Relaxed structures from a DFT study of one W atom on free-standing monolayer 1H-MoSe2 with a vacancy of one Mo and all its six Se neighbours

They can include metastable forms and reference structures, such as a clean host or a free molecule. Learned potentials proposed many of the starting structures, and made any amorphous part.

A slab (Mo26Se48W), relaxed in r2SCAN+rVV10:
75
Lattice="14.8664 8.5831 0 -14.8664 8.5831 0 0 0 17" pbc="T T F"
Se -1.589 4.519 6.712
Se 1.585 4.519 6.712
Se -4.929 4.657 6.706
Se 4.925 4.657 6.706
Se -3.287 7.535 6.704
Se -0.002 7.537 6.704
Se 3.283 7.535 6.704
Se -10.056 7.612 6.685
Se -6.624 7.578 6.706
Se 6.62 7.578 6.706
Se 10.052 7.611 6.685
Se -11.853 10.303 6.651
Se 11.849 10.303 6.651
Se -8.317 10.445 6.71
Se 8.312 10.445 6.71
Se -4.916 10.478 6.719
Se -1.619 10.489 6.677
Se 1.615 10.489 6.677
Se 4.912 10.478 6.719
Se -6.563 13.324 6.718
Se 6.558 13.324 6.718
Se -3.125 13.481 6.742
Se 3.12 13.482 6.742
Se -0.002 13.792 6.779
Mo -1.345 2.558 8.342
Mo 1.341 2.558 8.342
Mo -3.27 5.586 8.346
Mo -0.002 5.579 8.346
Mo 3.266 5.586 8.346
Mo -11.844 8.416 8.29
Mo 11.84 8.416 8.29
Mo -8.317 8.537 8.344
Mo -1.642 8.538 8.348
Mo 1.637 8.538 8.348
Mo 8.312 8.537 8.344
Mo -10.032 11.325 8.347
Mo 10.028 11.325 8.347
Mo -3.217 11.478 8.345
Mo -0.002 11.474 8.296
Mo 3.212 11.478 8.345
Mo -6.609 5.653 8.355
Mo 6.605 5.653 8.355
Mo -4.941 8.53 8.351
Mo 4.937 8.53 8.352
Mo -6.608 11.406 8.355
Mo 6.604 11.406 8.355
Mo -4.857 14.3 8.36
Mo 4.852 14.3 8.36
Mo -1.586 14.841 8.379
Mo 1.581 14.841 8.379
W -0.003 17.072 8.548
Se -1.591 4.508 9.97
Se 1.587 4.508 9.97
Se -4.921 4.652 9.994
Se 4.917 4.652 9.994
Se -3.284 7.534 9.99
Se -0.002 7.529 9.985
Se 3.279 7.534 9.99
Se -10.087 7.631 9.961
Se -6.629 7.582 9.995
Se 6.625 7.582 9.995
Se 10.083 7.631 9.961
Se -11.874 10.245 9.995
Se 11.87 10.244 9.995
Se -8.32 10.439 9.987
Se 8.316 10.439 9.987
Se -4.907 10.478 9.989
Se -1.596 10.499 9.975
Se 1.591 10.499 9.975
Se 4.902 10.478 9.989
Se -6.56 13.326 9.999
Se 6.556 13.326 9.999
Se -3.064 13.488 9.978
Se 3.059 13.489 9.978
Se -0.002 15.432 10.349

A slab (Mo26Se48W, net moment 2 μB), relaxed in r2SCAN+rVV10:
75
Lattice="14.8664 8.5831 0 -14.8664 8.5831 0 0 0 17" pbc="T T F"
Se -1.594 4.548 6.713
Se 1.591 4.549 6.713
Se -8.348 4.82 6.722
Se -4.987 4.754 6.677
Se 4.985 4.753 6.678
Se 8.346 4.819 6.722
Se -0.001 7.529 6.723
Se -3.303 7.561 6.715
Se 3.3 7.561 6.713
Se -10.132 7.689 6.714
Se -6.669 7.663 6.715
Se 6.667 7.662 6.713
Se 10.131 7.688 6.712
Se -8.258 10.525 6.679
Se -4.897 10.527 6.715
Se -1.624 10.471 6.679
Se 1.622 10.472 6.678
Se 4.895 10.527 6.713
Se 8.256 10.525 6.676
Se -3.143 13.512 6.714
Se 3.142 13.514 6.713
Se -3.025 1.746 6.785
Se 3.023 1.746 6.786
Se -0.001 13.674 6.786
Mo -4.95 2.857 8.286
Mo 4.948 2.858 8.288
Mo -3.313 5.603 8.344
Mo 3.31 5.604 8.344
Mo -8.359 8.65 8.345
Mo 8.358 8.649 8.343
Mo -3.198 11.497 8.346
Mo -0.001 11.451 8.288
Mo 3.196 11.497 8.344
Mo -1.255 2.567 8.357
Mo 1.252 2.568 8.357
Mo -0.001 5.586 8.374
Mo -6.654 5.738 8.358
Mo 6.652 5.738 8.358
Mo -10.03 5.791 8.374
Mo 10.028 5.79 8.374
Mo -12.018 8.386 8.358
Mo 12.016 8.384 8.356
Mo -1.644 8.536 8.359
Mo 1.642 8.536 8.358
Mo -4.957 8.583 8.356
Mo 4.955 8.583 8.353
Mo -6.572 11.476 8.359
Mo 6.57 11.476 8.357
Mo -1.597 14.797 8.358
Mo 1.596 14.798 8.357
W 0 0 8.971
Se -1.633 4.483 9.968
Se 1.631 4.483 9.968
Se -4.975 4.713 9.978
Se 4.972 4.715 9.978
Se -8.346 4.817 10.006
Se 8.344 4.819 10.007
Se 0 7.53 10.007
Se -3.308 7.55 9.991
Se 3.307 7.551 9.99
Se -6.675 7.672 9.991
Se 6.673 7.672 9.989
Se -10.169 7.756 9.969
Se 10.167 7.756 9.967
Se -8.299 10.534 9.979
Se -4.887 10.527 9.992
Se -1.596 10.502 9.979
Se 1.595 10.502 9.978
Se 4.885 10.527 9.989
Se 8.296 10.533 9.977
Se -3.067 13.511 9.969
Se 3.065 13.511 9.968
Se -1.877 1.082 10.322
Se 1.874 1.083 10.324
Se 0 15.002 10.324

A slab (Mo26Se48W), relaxed in r2SCAN+rVV10:
75
Lattice="14.8664 8.5831 0 -14.8664 8.5831 0 0 0 17" pbc="T T F"
Se 0.126 15.796 6.7
Se -9.919 7.54 6.784
Se -3.302 7.519 6.846
Se -6.592 7.576 6.846
Se 9.988 7.599 6.837
Se 11.737 10.342 6.803
Se -1.633 10.411 6.809
Se 1.625 10.4 6.822
Se 1.56 4.484 6.866
Se -1.633 4.551 6.852
Se 4.926 4.625 6.861
Se -4.96 4.662 6.854
Se -0.01 7.495 6.866
Se 3.276 7.476 6.853
Se 6.59 7.557 6.852
Se -11.842 10.242 6.858
Se -8.293 10.434 6.861
Se 8.268 10.426 6.859
Se -4.864 10.506 6.887
Se 4.864 10.462 6.882
Se -6.53 13.325 6.863
Se 6.555 13.29 6.855
Se 3.043 13.493 6.866
Se -2.935 13.566 6.903
W -0.203 0.226 8.5
Mo -1.498 2.638 8.501
Mo 1.318 2.558 8.502
Mo -0.025 5.546 8.503
Mo 3.255 5.543 8.503
Mo -3.298 5.597 8.501
Mo 6.611 5.638 8.502
Mo -6.623 5.654 8.501
Mo -11.542 8.282 8.5
Mo -8.247 8.53 8.5
Mo -4.923 8.526 8.5
Mo -1.668 8.496 8.502
Mo 1.651 8.474 8.504
Mo 4.907 8.494 8.504
Mo 8.259 8.519 8.502
Mo 11.663 8.496 8.501
Mo -0.012 11.216 8.503
Mo -10.024 11.297 8.501
Mo 9.964 11.341 8.502
Mo -6.591 11.416 8.5
Mo 3.141 11.447 8.503
Mo 6.58 11.386 8.503
Mo -3.11 11.481 8.5
Mo -4.818 14.303 8.5
Mo 4.879 14.27 8.501
Mo 1.895 15.066 8.5
Mo -1.709 15.189 8.5
Se 1.56 4.483 10.139
Se 4.927 4.623 10.143
Se -4.961 4.663 10.149
Se -0.012 7.495 10.14
Se -11.842 10.24 10.144
Se -8.291 10.434 10.139
Se 8.269 10.426 10.145
Se -4.865 10.506 10.112
Se 4.865 10.463 10.125
Se -6.528 13.324 10.138
Se 6.556 13.292 10.148
Se 3.043 13.495 10.138
Se -2.935 13.566 10.097
Se -1.634 4.55 10.151
Se -9.919 7.541 10.216
Se -3.304 7.519 10.156
Se 3.276 7.475 10.155
Se -6.592 7.577 10.154
Se 6.591 7.556 10.153
Se 9.989 7.598 10.165
Se 11.738 10.341 10.199
Se -1.636 10.411 10.194
Se 1.624 10.401 10.184
Se 0.126 15.796 10.3

A slab (Mo26Se48W), relaxed in r2SCAN+rVV10:
75
Lattice="14.8664 8.5831 0 -14.8664 8.5831 0 0 0 17" pbc="T T F"
Se -1.487 0.866 6.651
Se 2.952 1.761 7.005
Se -1.638 4.489 7.022
Se 1.582 4.615 7.039
Se -4.96 4.712 7.025
Se 4.897 4.742 7.012
Se -8.33 4.818 7.015
Se 8.278 4.822 7
Se -3.324 7.59 7.012
Se -0.03 7.598 7.001
Se 3.269 7.635 7.005
Se -10.152 7.704 7.03
Se -6.685 7.657 7.01
Se 6.638 7.679 7.011
Se 10.166 7.769 7.022
Se -8.362 10.516 7.006
Se -4.971 10.53 7.005
Se 8.312 10.536 7.025
Se -1.65 10.566 7.013
Se 1.585 10.579 7.006
Se 4.9 10.557 7.01
Se -3.199 13.5 7.038
Se 3.126 13.536 7.031
Se -0.042 13.742 7.005
W -0.065 0.048 8.451
Mo -1.207 2.533 8.621
Mo -0.039 5.636 8.64
Mo 6.591 5.741 8.644
Mo 9.973 5.811 8.64
Mo 12.077 8.373 8.62
Mo -4.994 8.594 8.649
Mo -1.669 8.6 8.645
Mo 1.608 8.617 8.645
Mo 4.934 8.623 8.648
Mo -6.651 11.478 8.644
Mo 1.384 2.701 8.71
Mo -4.914 2.845 8.704
Mo 4.809 2.816 8.653
Mo -3.303 5.627 8.655
Mo -6.636 5.733 8.653
Mo 3.252 5.696 8.656
Mo -10.019 5.793 8.654
Mo -11.963 8.466 8.658
Mo -8.378 8.619 8.654
Mo 8.349 8.643 8.654
Mo -3.3 11.514 8.656
Mo 3.22 11.542 8.654
Mo 6.59 11.476 8.652
Mo -0.027 11.606 8.653
Mo -1.641 14.63 8.71
Mo 1.56 14.724 8.658
Se -2.906 1.685 10.221
Se 3.013 1.751 10.349
Se -1.614 4.545 10.259
Se -4.958 4.737 10.323
Se 1.581 4.652 10.314
Se 4.904 4.742 10.29
Se -8.322 4.813 10.296
Se 8.275 4.822 10.282
Se -3.319 7.599 10.281
Se -0.031 7.601 10.282
Se 3.269 7.641 10.294
Se -10.143 7.697 10.288
Se -6.682 7.659 10.296
Se 6.633 7.671 10.281
Se 10.13 7.72 10.258
Se -8.354 10.521 10.294
Se -4.976 10.528 10.294
Se 8.291 10.52 10.323
Se -1.648 10.56 10.291
Se 1.586 10.57 10.294
Se 4.899 10.553 10.296
Se -3.232 13.484 10.315
Se 3.136 13.532 10.288
Se -0.003 13.694 10.349

A slab (Mo26Se48W), relaxed in r2SCAN+rVV10:
75
Lattice="14.8664 8.5831 0 -14.8664 8.5831 0 0 0 17" pbc="T T F"
Se -1.588 4.567 6.729
Se 1.586 4.567 6.729
Se -8.308 4.828 6.7
Se -4.947 4.761 6.673
Se 4.945 4.761 6.673
Se 8.306 4.828 6.7
Se -3.279 7.607 6.725
Se -0.001 7.575 6.741
Se 3.277 7.607 6.725
Se -10.128 7.714 6.707
Se -6.653 7.68 6.702
Se 6.651 7.68 6.702
Se 10.126 7.714 6.707
Se -8.281 10.539 6.662
Se -4.914 10.543 6.699
Se 4.912 10.543 6.699
Se 8.279 10.539 6.662
Se -1.599 10.567 6.729
Se 1.597 10.568 6.729
Se -3.19 13.516 6.681
Se 3.188 13.516 6.681
Se -0.001 13.724 6.655
Se -11.87 10.299 6.775
Se 11.868 10.299 6.776
Mo -4.925 2.859 8.282
Mo 4.923 2.859 8.282
Mo -3.285 5.632 8.348
Mo 3.283 5.633 8.348
Mo -9.987 5.815 8.344
Mo -6.624 5.751 8.342
Mo 6.622 5.751 8.342
Mo 9.985 5.815 8.344
Mo -4.956 8.611 8.349
Mo 4.954 8.611 8.349
Mo -8.354 8.666 8.33
Mo 8.352 8.666 8.33
Mo -6.597 11.489 8.342
Mo -3.252 11.533 8.344
Mo 3.249 11.533 8.344
Mo 6.595 11.489 8.343
Mo -1.63 14.72 8.3
Mo 1.628 14.721 8.3
Mo -1.283 2.568 8.364
Mo 1.282 2.569 8.364
Mo -0.001 5.607 8.39
Mo -12.011 8.381 8.382
Mo 12.009 8.38 8.383
Mo -1.631 8.598 8.373
Mo 1.629 8.598 8.373
Mo -0.001 11.634 8.366
W -0.001 0.129 8.887
Se -3.157 13.533 9.943
Se 3.155 13.533 9.942
Se -1.629 4.502 9.983
Se 1.628 4.502 9.983
Se -4.953 4.725 9.969
Se 4.951 4.725 9.968
Se -8.314 4.833 9.986
Se 8.312 4.833 9.986
Se -3.3 7.595 9.992
Se -0.001 7.578 10.021
Se 3.298 7.595 9.992
Se -6.666 7.685 9.977
Se 6.664 7.685 9.977
Se -10.14 7.763 9.963
Se 10.138 7.763 9.964
Se -8.315 10.546 9.969
Se -4.921 10.548 9.99
Se 4.919 10.548 9.99
Se 8.313 10.546 9.969
Se -1.614 10.581 9.998
Se 1.612 10.581 9.998
Se -0.001 13.892 10.02
Se -13.034 9.63 10.344
Se 13.033 9.63 10.345

A slab (Mo26Se48W), relaxed in r2SCAN+rVV10:
75
Lattice="14.8664 8.5831 0 -14.8664 8.5831 0 0 0 17" pbc="T T F"
Se -1.606 4.58 6.712
Se 1.602 4.58 6.71
Se -4.982 4.681 6.719
Se 4.98 4.682 6.716
Se -3.305 7.526 6.746
Se -0.002 7.533 6.737
Se 3.3 7.528 6.744
Se -1.668 10.432 6.673
Se 1.662 10.436 6.676
Se -8.255 10.459 6.729
Se 8.254 10.459 6.73
Se -10.025 7.609 6.754
Se -6.636 7.594 6.752
Se 6.634 7.595 6.751
Se 10.025 7.61 6.755
Se -11.799 10.275 6.819
Se 11.798 10.276 6.822
Se -4.907 10.481 6.764
Se 4.905 10.481 6.762
Se -6.528 13.341 6.766
Se 6.528 13.341 6.766
Se -3.044 13.478 6.772
Se 3.046 13.477 6.771
Se 0.001 15.976 6.805
Mo -9.935 11.373 8.332
Mo 9.932 11.373 8.335
Mo -1.344 2.633 8.361
Mo 1.345 2.632 8.36
Mo -3.304 5.574 8.376
Mo -0.002 5.592 8.378
Mo 3.301 5.575 8.374
Mo -6.632 5.674 8.403
Mo 6.63 5.675 8.4
Mo -4.948 8.529 8.396
Mo -1.648 8.51 8.392
Mo 1.644 8.511 8.391
Mo 4.944 8.529 8.395
Mo -8.296 8.578 8.4
Mo 8.293 8.578 8.401
Mo -0.008 11.116 8.407
Mo -6.584 11.423 8.404
Mo -3.192 11.424 8.392
Mo 3.192 11.425 8.391
Mo 6.58 11.423 8.405
Mo -4.853 14.315 8.42
Mo 4.854 14.315 8.419
Mo -1.798 15.027 8.381
Mo 1.799 15.028 8.38
Mo -11.764 8.327 8.48
Mo 11.766 8.327 8.481
W 0 0.389 8.826
Se -1.621 4.521 10.001
Se 1.62 4.521 9.999
Se -4.948 4.652 10.021
Se 4.946 4.652 10.018
Se -3.301 7.508 10.031
Se -0.001 7.515 10.037
Se 3.297 7.509 10.029
Se -6.627 7.601 10.047
Se 6.624 7.601 10.046
Se -8.301 10.477 10.025
Se -4.903 10.477 10.03
Se 4.899 10.476 10.03
Se 8.297 10.476 10.027
Se -3.047 13.462 10.007
Se 3.049 13.461 10.005
Se -10.011 7.635 10.103
Se 10.011 7.635 10.103
Se -1.679 10.419 10.121
Se 1.673 10.422 10.117
Se -6.539 13.338 10.05
Se 6.537 13.337 10.051
Se 0.002 15.275 10.176
Se -1.92 1.112 10.327
Se 1.921 1.112 10.326

A slab (Mo26Se48), relaxed in r2SCAN+rVV10:
74
Lattice="14.8664 8.5831 0 -14.8664 8.5831 0 0 0 17" pbc="T T F"
Se -4.925 4.742 6.781
Se -1.561 4.676 6.825
Se 1.56 4.676 6.826
Se 4.924 4.742 6.781
Se -10.009 7.601 6.769
Se -6.624 7.63 6.812
Se -3.283 7.604 6.832
Se -0.001 7.643 6.847
Se 3.282 7.604 6.832
Se 6.623 7.63 6.812
Se 10.008 7.602 6.771
Se -8.282 10.479 6.778
Se -4.918 10.505 6.832
Se 4.917 10.505 6.833
Se 8.28 10.479 6.778
Se -6.63 13.33 6.808
Se 6.629 13.329 6.807
Se -3.282 13.411 6.772
Se 3.28 13.411 6.771
Se -1.603 10.566 6.875
Se 1.601 10.565 6.875
Se -0.001 15.368 7.03
Se -3.03 1.769 7.138
Se 3.026 1.769 7.138
Mo -8.314 8.583 8.448
Mo 8.312 8.583 8.449
Mo -9.94 11.413 8.373
Mo 9.938 11.413 8.374
Mo -1.959 14.641 8.387
Mo 1.957 14.64 8.386
Mo -6.588 5.703 8.458
Mo -3.281 5.66 8.465
Mo -0.001 5.747 8.523
Mo 3.28 5.66 8.465
Mo 6.586 5.703 8.459
Mo -4.953 8.578 8.47
Mo -1.653 8.601 8.496
Mo 1.651 8.601 8.496
Mo 4.952 8.578 8.471
Mo -6.623 11.426 8.466
Mo 6.621 11.426 8.466
Mo -3.267 11.486 8.5
Mo 3.266 11.486 8.5
Mo -4.978 14.29 8.469
Mo 4.977 14.289 8.468
Mo -1.22 2.968 8.634
Mo 1.213 2.966 8.631
Mo -11.657 8.171 8.571
Mo 11.656 8.172 8.573
Mo -0.001 11.475 8.595
Se -0.001 13.646 9.819
Se -13.27 9.432 9.961
Se 13.269 9.434 9.963
Se -4.92 4.681 10.084
Se 4.918 4.68 10.084
Se -6.633 7.63 10.102
Se -3.312 7.591 10.123
Se 3.31 7.59 10.123
Se 6.631 7.63 10.103
Se -8.347 10.479 10.084
Se -4.95 10.501 10.125
Se 4.947 10.501 10.125
Se 8.345 10.479 10.084
Se -6.638 13.329 10.119
Se 6.637 13.329 10.119
Se -1.613 4.742 10.231
Se 1.61 4.739 10.229
Se -9.945 7.596 10.187
Se 9.944 7.597 10.188
Se -0.001 7.677 10.161
Se -1.654 10.511 10.182
Se 1.652 10.511 10.182
Se -3.278 13.452 10.163
Se 3.276 13.452 10.162
